Relaxed structures from a DFT study of an O vacancy near the interface of Al2O3 on 4H-SiC(0001)

They can include metastable forms and reference structures, such as a clean host or a free molecule. Learned potentials proposed many of the starting structures, and made any amorphous part.

A periodic cell (Al50C75H4O80Si75, charge +2), relaxed in r2SCAN:
284
Lattice="11.0974 0 0 -0.4268 11.0892 0 0.2194 0.2714 24.2736" pbc="T T T"
C 8.179 0.79 0.11
C 0.086 0.105 0.238
C 10.324 3.081 0.235
C 7.31 3.736 0.208
C 4.285 4.432 0.181
C 6.486 6.647 0.219
C 0.447 8.185 0.224
C 8.697 8.912 0.235
C 5.589 9.617 0.177
C 5.174 1.508 0.311
C 3.431 7.499 0.276
C 2.597 10.462 0.303
C 2.216 2.336 0.392
C 1.296 5.231 0.394
C 9.462 5.969 0.425
Si 6.486 0.255 0.803
Si 8.604 2.515 0.793
Si 5.608 3.261 0.848
Si 4.743 6.181 0.771
Si 6.9 8.392 0.779
Si 9.018 10.684 0.818
Si 0.462 1.843 0.887
Si 7.729 5.438 0.902
Si 1.715 7.001 0.891
Si 3.931 9.191 0.907
Si 0.876 9.892 0.872
Si 3.496 1.065 0.995
Si 2.644 4.052 1.015
Si 9.915 7.689 0.994
Si 10.709 4.736 1.073
C 6.473 0.289 2.72
C 8.599 2.513 2.724
C 4.739 6.218 2.708
C 6.914 8.431 2.703
C 9.036 10.664 2.727
C 3.477 1.053 2.832
C 0.494 1.799 2.778
C 5.604 3.26 2.752
C 7.733 5.462 2.787
C 1.756 6.961 2.786
C 9.882 7.7 2.841
C 3.895 9.194 2.776
C 0.913 9.922 2.764
C 2.623 4.021 2.856
C 10.719 4.736 2.894
Si 1.758 0.552 3.418
Si 9.871 1.297 3.389
Si 6.894 2.02 3.367
Si 3.917 2.783 3.442
Si 8.995 4.226 3.435
Si 6.02 4.987 3.391
Si 3.053 5.753 3.425
Si 8.162 7.194 3.406
Si 5.191 7.939 3.358
Si 2.189 8.688 3.409
Si 10.302 9.437 3.411
Si 7.325 10.156 3.363
Si 4.349 10.901 3.413
Si 0.915 3.506 3.466
Si 0.063 6.474 3.465
C 1.765 0.549 5.307
C 9.873 1.294 5.292
C 6.885 2.022 5.279
C 3.908 2.769 5.324
C 0.919 3.503 5.34
C 9.009 4.236 5.32
C 6.024 4.986 5.292
C 3.049 5.735 5.317
C 0.06 6.467 5.336
C 8.161 7.2 5.299
C 5.181 7.939 5.272
C 2.191 8.684 5.301
C 10.303 9.434 5.3
C 7.316 10.155 5.27
C 4.331 10.898 5.299
Si 6.463 0.296 5.911
Si 3.476 1.04 5.929
Si 0.485 1.776 5.934
Si 8.582 2.514 5.927
Si 5.617 3.26 5.926
Si 2.629 4.003 5.944
Si 10.723 4.736 5.939
Si 7.732 5.476 5.925
Si 4.756 6.219 5.929
Si 1.767 6.962 5.941
Si 9.869 7.705 5.925
Si 6.883 8.433 5.912
Si 3.901 9.172 5.919
Si 0.914 9.913 5.93
Si 9.016 10.657 5.913
C 6.447 0.291 7.804
C 3.475 1.041 7.82
C 0.489 1.772 7.819
C 8.578 2.515 7.825
C 5.618 3.26 7.824
C 2.63 3.994 7.835
C 10.726 4.735 7.819
C 7.742 5.479 7.814
C 4.756 6.212 7.826
C 1.764 6.951 7.824
C 9.87 7.706 7.804
C 6.876 8.429 7.803
C 3.891 9.171 7.818
C 0.916 9.906 7.819
C 9.01 10.655 7.8
Si 8.141 0.779 8.431
Si 5.183 1.534 8.443
Si 10.298 3.003 8.423
Si 1.341 5.223 8.44
Si 9.448 5.985 8.437
Si 3.471 7.443 8.444
Si 0.478 8.181 8.447
Si 8.58 8.928 8.432
Si 5.599 9.652 8.449
Si 10.725 11.13 8.429
Si 2.199 2.266 8.451
Si 7.312 3.772 8.462
Si 4.34 4.484 8.463
Si 6.467 6.703 8.455
Si 2.617 10.414 8.458
C 8.112 0.773 10.332
C 5.181 1.542 10.339
C 10.289 2.996 10.306
C 1.343 5.207 10.335
C 9.468 6.001 10.313
C 6.476 6.689 10.346
C 3.457 7.429 10.34
C 8.569 8.933 10.315
C 10.722 11.118 10.315
C 2.199 2.268 10.374
C 7.321 3.786 10.408
C 4.34 4.466 10.391
C 0.484 8.173 10.353
C 5.579 9.634 10.353
C 2.614 10.431 10.381
Si 8.582 2.495 10.838
Si 0.47 1.756 10.902
Si 2.61 3.993 10.942
Si 10.718 4.74 10.914
Si 1.75 6.92 10.93
Si 3.87 9.143 10.937
Si 8.992 10.651 10.89
Si 6.398 0.257 10.989
Si 3.491 1.076 11.005
Si 5.629 3.236 10.978
Si 7.804 5.539 11.03
Si 4.771 6.22 10.957
Si 9.856 7.727 10.958
Si 6.868 8.413 10.986
Si 0.902 9.897 10.957
H 0.467 1.701 12.382
H 4.742 6.236 12.442
O 8.529 2.436 12.51
O 10.696 4.726 12.509
O 9.05 10.749 12.532
O 6.131 0.227 12.615
O 2.686 4 12.626
O 1.807 6.874 12.603
O 9.723 7.916 12.619
O 6.881 8.275 12.59
O 3.707 9.203 12.6
O 0.872 9.742 12.616
O 3.656 1.193 12.725
O 8.063 5.688 12.672
O 5.639 3.09 12.755
Al 4.158 10.772 13.394
Al 8.093 7.444 13.541
Al 7.164 2.543 13.647
Al 3.949 3.089 13.622
Al 9.474 4.245 13.639
Al 9.577 1.101 13.699
Al 1.965 8.499 13.654
Al 10.067 9.464 13.675
Al 2.478 5.547 13.831
O 10.317 2.686 14.13
O 4.034 4.821 14.436
O 10.355 11.122 14.459
O 7.919 1.141 14.575
O 7.829 3.868 14.578
O 8.621 8.938 14.608
O 2.694 10.084 14.607
O 2.765 7.173 14.72
O 0.414 8.807 14.753
Al 0.984 10.935 14.84
O 1.89 1.543 14.916
O 1.317 4.516 14.966
O 9.829 5.334 15.042
Al 0.687 2.767 15.073
O 7.602 6.839 15.218
O 4.985 10.841 15.158
O 4.338 2.647 15.404
Al 8.058 5.217 15.696
Al 7.11 0.218 15.786
Al 0.195 5.452 15.996
Al 4.496 4.444 16.065
Al 3.708 9.585 16.089
Al 4.67 1.145 16.188
Al 8.092 8.399 16.207
Al 2.797 7.122 16.469
O 10.878 2.374 16.637
O 0.944 6.878 16.63
Al 0.303 8.584 16.578
O 0.49 10.556 16.598
O 6.134 4.368 16.747
O 4.506 8.007 16.764
O 6.275 1.467 16.869
O 2.265 8.835 16.902
O 7.271 10.054 16.854
O 3.248 5.413 17.143
O 9.643 8.443 17.148
O 3.363 11.065 17.097
O 8.873 5.067 17.305
Al 11.205 0.848 17.442
O 0.358 4.655 17.639
Al 6.798 3 17.688
O 7.247 7.444 17.681
Al 9.996 3.562 17.752
Al 1.797 10.364 17.88
O 8.466 2.62 18.038
Al 5.585 7.755 18.177
O 1.657 0.981 18.338
Al 1.928 5.076 18.391
Al 8.589 6.473 18.356
O 9.512 11.245 18.469
O 0.534 9.027 18.634
Al 7.088 10.303 18.674
O 5.498 9.457 18.855
Al 9.85 9.018 18.983
O 2.328 3.434 19.194
Al 2.887 1.695 19.32
O 10.496 2.692 19.302
O 6.104 3.445 19.347
Al 9.079 1.474 19.382
O 9.792 7.199 19.41
O 2.592 10.076 19.424
O 7.307 0.808 19.539
O 4.559 1.115 19.524
O 5.307 6.459 19.499
O 8.124 9.25 19.587
O 8.069 5.503 19.749
O 1.724 6.374 19.655
Al 4.265 10.371 19.704
Al 6.41 5.105 19.945
Al 1.724 8.4 19.858
Al 0.868 2.946 20.142
Al 5.911 2.02 20.445
O 3.353 8.158 20.577
O 10.161 9.683 20.839
O 1.759 1.455 20.875
Al 9.404 6.26 20.916
Al 4.399 6.913 21.062
O 9.613 1.122 21.183
O 0.644 4.223 21.237
Al 1.523 5.812 21.437
Al 8.497 9.16 21.389
O 4.506 10.296 21.454
Al 10.661 11.25 21.485
O 4.421 2.553 21.606
O 3.418 5.475 21.599
O 1.324 9.09 21.552
O 11.024 6.83 21.705
O 8.28 7.383 21.726
O 7.208 2.33 21.767
O 6.41 5.13 21.781
O 5.723 7.872 21.84
O 9.226 4.697 22.009
O 7.269 10.347 21.958
Al 3 9.337 22.067
Al 3.015 1.463 22.233
Al 8.249 0.935 22.383
Al 7.639 3.948 22.518
Al 5.756 9.585 22.497
Al 3.96 4.088 22.628
Al 6.868 6.77 22.57
Al 0.019 8.43 22.592
Al 10.814 4.265 22.785
O 2.773 10.958 23.049
O 0.506 0.499 23.066
O 3.503 8.019 23.111
O 9.423 9.182 23.076
O 2.592 2.866 23.187
O 1.222 5.3 23.237
H 5.377 1.773 23.491
H 9.716 6.291 23.61

A periodic cell (Al50C75H4O80Si75, charge +1, net moment 1 μB), relaxed in r2SCAN:
284
Lattice="11.0974 0 0 -0.4268 11.0892 0 0.2194 0.2714 24.2736" pbc="T T T"
C 8.163 0.768 0.123
C 10.314 3.048 0.21
C 7.303 3.719 0.205
C 4.269 4.409 0.173
C 6.472 6.628 0.223
C 0.427 8.171 0.215
C 5.573 9.599 0.183
C 0.043 0.061 0.294
C 5.162 1.487 0.313
C 3.418 7.48 0.278
C 8.669 8.884 0.254
C 2.573 10.444 0.288
C 2.2 2.305 0.379
C 1.28 5.201 0.364
C 9.446 5.95 0.421
Si 6.471 0.237 0.804
Si 8.594 2.492 0.786
Si 5.597 3.242 0.837
Si 4.728 6.159 0.765
Si 6.88 8.372 0.789
Si 0.445 1.811 0.883
Si 7.718 5.421 0.9
Si 1.694 6.979 0.866
Si 3.911 9.176 0.901
Si 0.859 9.867 0.884
Si 8.987 10.654 0.854
Si 3.479 1.042 0.982
Si 2.626 4.025 0.999
Si 10.692 4.708 1.04
Si 9.9 7.668 0.99
C 6.457 0.272 2.725
C 8.589 2.497 2.722
C 5.593 3.244 2.747
C 4.726 6.199 2.707
C 6.895 8.413 2.713
C 3.462 1.033 2.826
C 0.48 1.779 2.779
C 2.608 4 2.845
C 7.721 5.446 2.787
C 1.74 6.94 2.773
C 9.868 7.681 2.842
C 3.879 9.178 2.776
C 0.901 9.9 2.776
C 9.01 10.642 2.754
C 10.707 4.715 2.875
Si 1.745 0.534 3.415
Si 9.857 1.279 3.391
Si 6.882 2.004 3.363
Si 3.904 2.765 3.432
Si 8.986 4.21 3.426
Si 6.008 4.971 3.386
Si 3.037 5.734 3.414
Si 8.148 7.179 3.405
Si 5.174 7.922 3.357
Si 2.175 8.667 3.407
Si 10.287 9.417 3.416
Si 7.304 10.138 3.376
Si 4.333 10.886 3.411
Si 0.9 3.488 3.456
Si 0.049 6.453 3.455
C 1.753 0.537 5.307
C 9.861 1.282 5.295
C 6.874 2.01 5.277
C 3.896 2.757 5.318
C 0.906 3.491 5.334
C 8.998 4.225 5.316
C 6.012 4.975 5.29
C 3.037 5.723 5.31
C 0.048 6.454 5.331
C 8.148 7.19 5.3
C 5.167 7.927 5.273
C 2.179 8.669 5.302
C 10.29 9.421 5.305
C 7.3 10.142 5.281
C 4.317 10.887 5.301
Si 6.45 0.286 5.914
Si 3.464 1.029 5.926
Si 0.473 1.765 5.931
Si 8.572 2.504 5.925
Si 5.605 3.25 5.921
Si 2.616 3.992 5.936
Si 10.712 4.725 5.936
Si 7.721 5.466 5.922
Si 4.744 6.209 5.926
Si 1.756 6.949 5.938
Si 9.858 7.693 5.923
Si 6.869 8.422 5.917
Si 3.889 9.161 5.92
Si 0.902 9.901 5.929
Si 9.003 10.646 5.916
C 6.437 0.284 7.806
C 3.464 1.035 7.817
C 0.478 1.766 7.818
C 8.568 2.508 7.823
C 5.608 3.255 7.818
C 2.619 3.989 7.828
C 10.715 4.729 7.818
C 7.732 5.474 7.81
C 4.746 6.209 7.824
C 1.755 6.945 7.822
C 9.86 7.7 7.804
C 6.866 8.424 7.81
C 3.882 9.166 7.821
C 0.906 9.899 7.819
C 9 10.649 7.804
Si 8.131 0.775 8.436
Si 5.173 1.529 8.439
Si 2.189 2.263 8.447
Si 10.287 2.997 8.425
Si 1.331 5.219 8.439
Si 9.438 5.981 8.436
Si 3.461 7.44 8.45
Si 0.469 8.173 8.446
Si 8.571 8.923 8.438
Si 10.716 11.125 8.431
Si 7.306 3.768 8.456
Si 4.33 4.481 8.454
Si 6.458 6.698 8.457
Si 5.589 9.649 8.457
Si 2.607 10.409 8.459
C 8.103 0.773 10.338
C 5.173 1.543 10.33
C 10.279 2.994 10.309
C 1.335 5.209 10.333
C 9.46 6.002 10.311
C 6.468 6.691 10.349
C 3.449 7.434 10.35
C 0.476 8.169 10.346
C 8.563 8.935 10.321
C 10.714 11.117 10.317
C 2.191 2.272 10.366
C 7.319 3.79 10.392
C 4.333 4.469 10.373
C 5.571 9.637 10.366
C 2.604 10.431 10.38
Si 8.57 2.497 10.849
Si 0.466 1.758 10.902
Si 2.605 3.998 10.935
Si 10.71 4.74 10.915
Si 1.741 6.921 10.941
Si 8.985 10.655 10.903
Si 6.388 0.265 11
Si 3.483 1.08 10.996
Si 5.628 3.244 10.955
Si 7.799 5.539 11.031
Si 4.762 6.217 10.956
Si 9.852 7.728 10.964
Si 6.864 8.413 10.995
Si 3.861 9.151 10.954
Si 0.893 9.891 10.953
H 0.472 1.708 12.381
H 4.733 6.219 12.442
O 8.5 2.442 12.517
O 10.682 4.734 12.506
O 9.053 10.764 12.543
O 6.117 0.252 12.628
O 2.692 4.021 12.614
O 1.796 6.885 12.612
O 9.732 7.924 12.624
O 6.888 8.277 12.598
O 3.695 9.233 12.617
O 0.855 9.717 12.605
O 3.645 1.211 12.704
O 5.647 3.13 12.698
O 8.064 5.693 12.67
Al 4.144 10.81 13.428
Al 3.973 3.1 13.575
Al 9.451 4.275 13.644
Al 8.11 7.463 13.556
Al 9.575 1.122 13.712
Al 7.127 2.55 13.67
Al 1.96 8.536 13.672
Al 10.107 9.49 13.687
Al 2.467 5.566 13.851
O 10.311 2.713 14.124
O 10.402 11.167 14.44
O 3.99 4.798 14.478
O 7.919 1.146 14.582
O 7.819 3.885 14.578
O 8.65 8.956 14.614
O 2.687 10.152 14.618
O 2.775 7.208 14.716
O 0.427 8.854 14.791
O 1.937 1.637 14.948
Al 1.006 11.025 14.918
O 1.287 4.567 14.959
O 9.811 5.368 15.037
Al 0.68 2.817 15.073
O 4.612 2.6 15.191
O 7.602 6.862 15.225
O 4.987 10.843 15.204
Al 8.027 5.226 15.72
Al 7.113 0.221 15.8
Al 0.172 5.501 16.004
Al 4.525 4.395 16.085
Al 3.719 9.647 16.109
Al 8.11 8.424 16.218
Al 4.701 1.25 16.258
Al 2.818 7.162 16.468
O 10.889 2.405 16.628
O 0.959 6.912 16.639
Al 0.325 8.626 16.617
O 6.191 4.383 16.748
O 0.513 10.665 16.66
O 4.507 8.053 16.783
O 6.344 1.468 16.905
O 2.265 8.889 16.89
O 7.297 10.066 16.867
O 3.269 5.454 17.135
O 3.366 11.126 17.129
O 9.658 8.468 17.161
O 8.903 5.101 17.306
Al 0.158 0.96 17.568
O 0.371 4.688 17.634
Al 6.827 3.007 17.724
O 7.257 7.466 17.69
Al 10.03 3.587 17.772
Al 1.806 10.409 17.94
O 8.502 2.668 18.111
Al 5.594 7.782 18.193
O 1.755 1.086 18.427
Al 1.943 5.119 18.375
Al 8.62 6.515 18.359
O 9.569 11.225 18.521
Al 3.271 1.996 18.58
O 0.545 9.06 18.643
Al 7.097 10.319 18.691
O 5.51 9.483 18.871
Al 9.864 9.086 19.011
O 2.419 3.501 19.148
O 10.625 2.598 19.221
Al 9.114 1.473 19.416
O 6.121 3.464 19.368
O 9.809 7.242 19.424
O 2.64 10.001 19.411
O 7.343 0.818 19.547
O 4.597 1.143 19.502
O 5.332 6.468 19.505
O 1.723 6.394 19.644
O 8.136 9.272 19.609
O 8.104 5.515 19.739
Al 4.274 10.423 19.705
Al 6.444 5.125 19.947
Al 1.751 8.383 19.855
Al 1.03 2.792 20.075
Al 5.903 2.037 20.467
O 3.364 8.12 20.606
Al 9.425 6.265 20.915
O 10.172 9.715 20.903
O 1.514 1.342 21.043
Al 4.414 6.888 21.075
O 9.604 1.164 21.201
O 0.705 4.136 21.16
Al 1.517 5.771 21.405
Al 8.505 9.17 21.411
Al 11.139 0.251 21.493
O 1.336 9.053 21.538
O 4.501 10.3 21.457
O 4.414 2.536 21.607
O 3.425 5.447 21.591
O 11.032 6.81 21.708
O 8.283 7.375 21.715
O 7.198 2.328 21.788
O 6.444 5.138 21.779
O 5.73 7.867 21.851
O 9.257 4.662 21.988
O 7.263 10.348 21.97
Al 2.972 1.422 22.134
Al 3 9.315 22.055
Al 8.253 0.932 22.388
Al 7.658 3.944 22.513
Al 5.75 9.582 22.497
Al 3.932 4.044 22.619
Al 6.881 6.772 22.573
Al -0.004 8.461 22.56
Al 10.855 4.161 22.712
O 2.733 10.939 23.036
O 0.37 0.351 23.143
O 3.512 8.01 23.119
O 9.376 9.126 23.107
O 2.593 2.802 23.177
O 1.227 5.23 23.204
H 5.356 1.749 23.492
H 9.713 6.263 23.606

A periodic cell (Al50C75H4O80Si75, charge +1, net moment 1 μB), relaxed in r2SCAN:
284
Lattice="11.0974 0 0 -0.4268 11.0892 0 0.2194 0.2714 24.2736" pbc="T T T"
C 8.168 0.77 0.126
C 10.319 3.048 0.209
C 7.309 3.724 0.208
C 4.272 4.412 0.172
C 6.476 6.633 0.225
C 0.431 8.177 0.211
C 5.576 9.604 0.182
C 0.049 0.064 0.295
C 5.165 1.491 0.314
C 3.422 7.483 0.275
C 8.672 8.888 0.256
C 2.578 10.447 0.292
C 2.203 2.308 0.381
C 1.282 5.204 0.363
C 9.45 5.954 0.419
Si 6.475 0.241 0.807
Si 8.599 2.495 0.789
Si 5.601 3.246 0.838
Si 4.732 6.163 0.765
Si 6.883 8.376 0.79
Si 0.448 1.813 0.888
Si 7.722 5.426 0.901
Si 1.696 6.984 0.864
Si 3.914 9.179 0.902
Si 0.863 9.87 0.888
Si 8.991 10.657 0.856
Si 3.483 1.046 0.984
Si 2.628 4.028 1
Si 10.694 4.712 1.038
Si 9.904 7.671 0.989
C 6.46 0.276 2.725
C 8.592 2.501 2.722
C 5.595 3.249 2.746
C 4.728 6.204 2.704
C 6.898 8.419 2.712
C 3.464 1.038 2.827
C 0.482 1.783 2.78
C 2.61 4.005 2.845
C 7.724 5.451 2.787
C 1.742 6.944 2.771
C 9.872 7.685 2.841
C 3.881 9.182 2.775
C 0.904 9.904 2.777
C 9.014 10.646 2.755
C 10.709 4.719 2.872
Si 1.747 0.538 3.418
Si 9.86 1.283 3.393
Si 6.884 2.009 3.363
Si 3.906 2.77 3.432
Si 8.989 4.215 3.428
Si 6.01 4.976 3.385
Si 3.039 5.74 3.413
Si 8.151 7.184 3.406
Si 5.178 7.927 3.357
Si 2.177 8.671 3.409
Si 10.289 9.421 3.418
Si 7.307 10.143 3.377
Si 4.335 10.89 3.412
Si 0.901 3.492 3.457
Si 0.051 6.456 3.456
C 1.752 0.542 5.307
C 9.862 1.287 5.295
C 6.875 2.015 5.275
C 3.896 2.763 5.315
C 0.904 3.496 5.333
C 8.999 4.231 5.316
C 6.013 4.982 5.286
C 3.038 5.729 5.307
C 0.05 6.458 5.333
C 8.15 7.197 5.299
C 5.17 7.935 5.27
C 2.181 8.674 5.303
C 10.291 9.426 5.307
C 7.302 10.148 5.281
C 4.32 10.892 5.301
Si 6.453 0.291 5.914
Si 3.464 1.035 5.925
Si 0.472 1.771 5.935
Si 8.573 2.508 5.925
Si 5.607 3.256 5.918
Si 2.615 3.999 5.933
Si 10.712 4.729 5.941
Si 7.722 5.473 5.921
Si 4.745 6.217 5.922
Si 1.757 6.952 5.94
Si 9.859 7.698 5.926
Si 6.871 8.428 5.918
Si 3.892 9.166 5.92
Si 0.903 9.906 5.931
Si 9.004 10.652 5.92
C 6.441 0.291 7.806
C 3.462 1.041 7.812
C 0.476 1.772 7.821
C 8.568 2.513 7.818
C 5.609 3.264 7.809
C 2.615 3.997 7.819
C 10.713 4.731 7.825
C 7.732 5.484 7.806
C 4.746 6.22 7.816
C 1.756 6.948 7.825
C 9.86 7.705 7.806
C 6.867 8.431 7.811
C 3.884 9.171 7.82
C 0.905 9.903 7.819
C 9 10.657 7.81
Si 8.133 0.787 8.446
Si 5.174 1.536 8.429
Si 2.188 2.272 8.443
Si 10.279 2.999 8.436
Si 7.311 3.776 8.45
Si 4.325 4.493 8.436
Si 1.329 5.222 8.446
Si 9.437 5.986 8.441
Si 0.47 8.176 8.448
Si 8.572 8.931 8.441
Si 10.717 11.131 8.435
Si 6.457 6.705 8.457
Si 3.461 7.445 8.451
Si 5.59 9.657 8.46
Si 2.607 10.412 8.452
C 5.173 1.553 10.311
C 10.265 2.99 10.323
C 4.325 4.488 10.335
C 1.33 5.209 10.348
C 9.457 6.007 10.316
C 0.479 8.169 10.348
C 8.565 8.943 10.324
C 10.718 11.121 10.322
C 8.105 0.787 10.355
C 2.191 2.283 10.359
C 7.321 3.803 10.368
C 6.464 6.701 10.352
C 3.449 7.44 10.354
C 5.573 9.649 10.372
C 2.606 10.43 10.367
Si 0.468 1.765 10.905
Si 8.546 2.513 10.899
Si 5.624 3.273 10.913
Si 2.619 4.007 10.934
Si 10.7 4.735 10.925
Si 4.759 6.218 10.949
Si 0.898 9.891 10.948
Si 8.987 10.664 10.911
Si 6.388 0.284 10.997
Si 3.481 1.078 10.962
Si 7.791 5.542 11.033
Si 1.743 6.92 10.954
Si 9.854 7.731 10.96
Si 6.865 8.423 10.999
Si 3.863 9.158 10.955
H 0.498 1.715 12.383
H 4.717 6.191 12.443
O 10.64 4.696 12.514
O 6.13 0.29 12.63
O 8.426 2.497 12.575
O 5.623 3.225 12.595
O 2.761 4.034 12.621
O 1.814 6.871 12.629
O 9.743 7.925 12.621
O 6.898 8.29 12.603
O 3.705 9.238 12.622
O 0.875 9.705 12.6
O 9.061 10.764 12.551
O 3.625 1.186 12.658
O 8.043 5.691 12.674
Al 4.177 10.823 13.437
Al 4.024 2.969 13.536
Al 8.129 7.471 13.546
Al 9.373 4.166 13.602
Al 9.556 1.104 13.736
Al 1.992 8.509 13.658
Al 10.15 9.491 13.677
Al 6.914 2.48 13.793
Al 2.497 5.476 13.881
O 10.32 2.677 14.126
O 10.464 11.178 14.412
O 7.946 1.099 14.614
O 7.762 3.85 14.63
O 8.689 8.961 14.621
O 2.717 10.178 14.621
O 5.147 2.133 14.692
O 3.916 4.483 14.688
O 2.84 7.127 14.727
O 0.462 8.828 14.776
O 2.025 1.693 14.944
Al 1.063 11.067 14.902
O 1.274 4.569 14.966
O 9.819 5.315 14.993
Al 0.694 2.823 15.06
O 7.628 6.868 15.224
O 5.066 10.673 15.247
Al 8.116 5.238 15.659
Al 6.731 11.247 15.816
Al 0.16 5.514 15.984
Al 4.797 1.231 16.131
Al 3.762 9.662 16.12
Al 8.134 8.421 16.221
Al 4.442 4.583 16.329
Al 2.788 7.212 16.482
O 10.913 2.413 16.624
O 0.946 6.935 16.622
Al 0.318 8.649 16.592
O 0.519 10.686 16.637
O 4.498 8.047 16.822
O 6.368 1.411 16.935
O 6.062 4.316 16.868
O 2.273 8.928 16.866
O 7.352 10.036 16.901
O 3.359 11.224 17.079
O 3.226 5.564 17.239
O 9.675 8.473 17.163
O 8.893 5.102 17.285
Al 0.149 0.962 17.565
O 0.348 4.717 17.634
O 7.262 7.455 17.694
Al 6.812 2.957 17.758
Al 10.027 3.587 17.763
Al 1.808 10.425 17.919
O 8.504 2.675 18.122
Al 5.608 7.792 18.215
O 1.748 1.086 18.423
Al 1.89 5.143 18.419
Al 8.614 6.497 18.361
Al 3.281 1.964 18.507
O 9.565 11.233 18.523
O 0.559 9.076 18.638
Al 7.128 10.323 18.704
O 5.532 9.498 18.873
Al 9.877 9.064 19.012
O 2.43 3.492 19.093
O 10.638 2.601 19.213
Al 9.121 1.483 19.425
O 6.133 3.452 19.408
O 9.817 7.226 19.416
O 2.675 10.005 19.364
O 4.605 1.163 19.471
O 5.344 6.469 19.517
O 7.356 0.82 19.562
O 8.154 9.262 19.619
O 8.114 5.5 19.742
O 1.707 6.418 19.671
Al 4.297 10.442 19.699
Al 1.768 8.405 19.853
Al 6.452 5.118 19.958
Al 1.055 2.78 20.056
Al 5.895 2.039 20.494
O 3.381 8.136 20.601
Al 9.435 6.262 20.919
O 10.185 9.709 20.912
O 1.523 1.337 21.039
O 0.732 4.133 21.146
Al 4.419 6.896 21.084
O 9.615 1.17 21.207
Al 1.517 5.782 21.422
Al 8.514 9.168 21.418
Al 11.146 0.252 21.495
O 1.352 9.073 21.529
O 4.511 10.321 21.452
O 4.411 2.528 21.616
O 3.428 5.453 21.591
O 11.035 6.822 21.715
O 8.292 7.372 21.715
O 7.201 2.326 21.804
O 6.456 5.142 21.788
O 5.739 7.877 21.854
O 9.274 4.655 21.985
O 7.273 10.352 21.969
Al 2.968 1.423 22.142
Al 3.014 9.324 22.058
Al 8.26 0.934 22.394
Al 7.67 3.946 22.519
Al 5.759 9.592 22.497
Al 3.93 4.047 22.622
Al 6.888 6.776 22.576
Al 0.003 8.479 22.553
Al 10.87 4.144 22.704
O 2.743 10.941 23.039
O 0.387 0.353 23.144
O 3.516 8.009 23.113
O 9.379 9.133 23.109
O 2.588 2.807 23.178
O 1.231 5.227 23.202
H 5.359 1.751 23.494
H 9.719 6.265 23.605
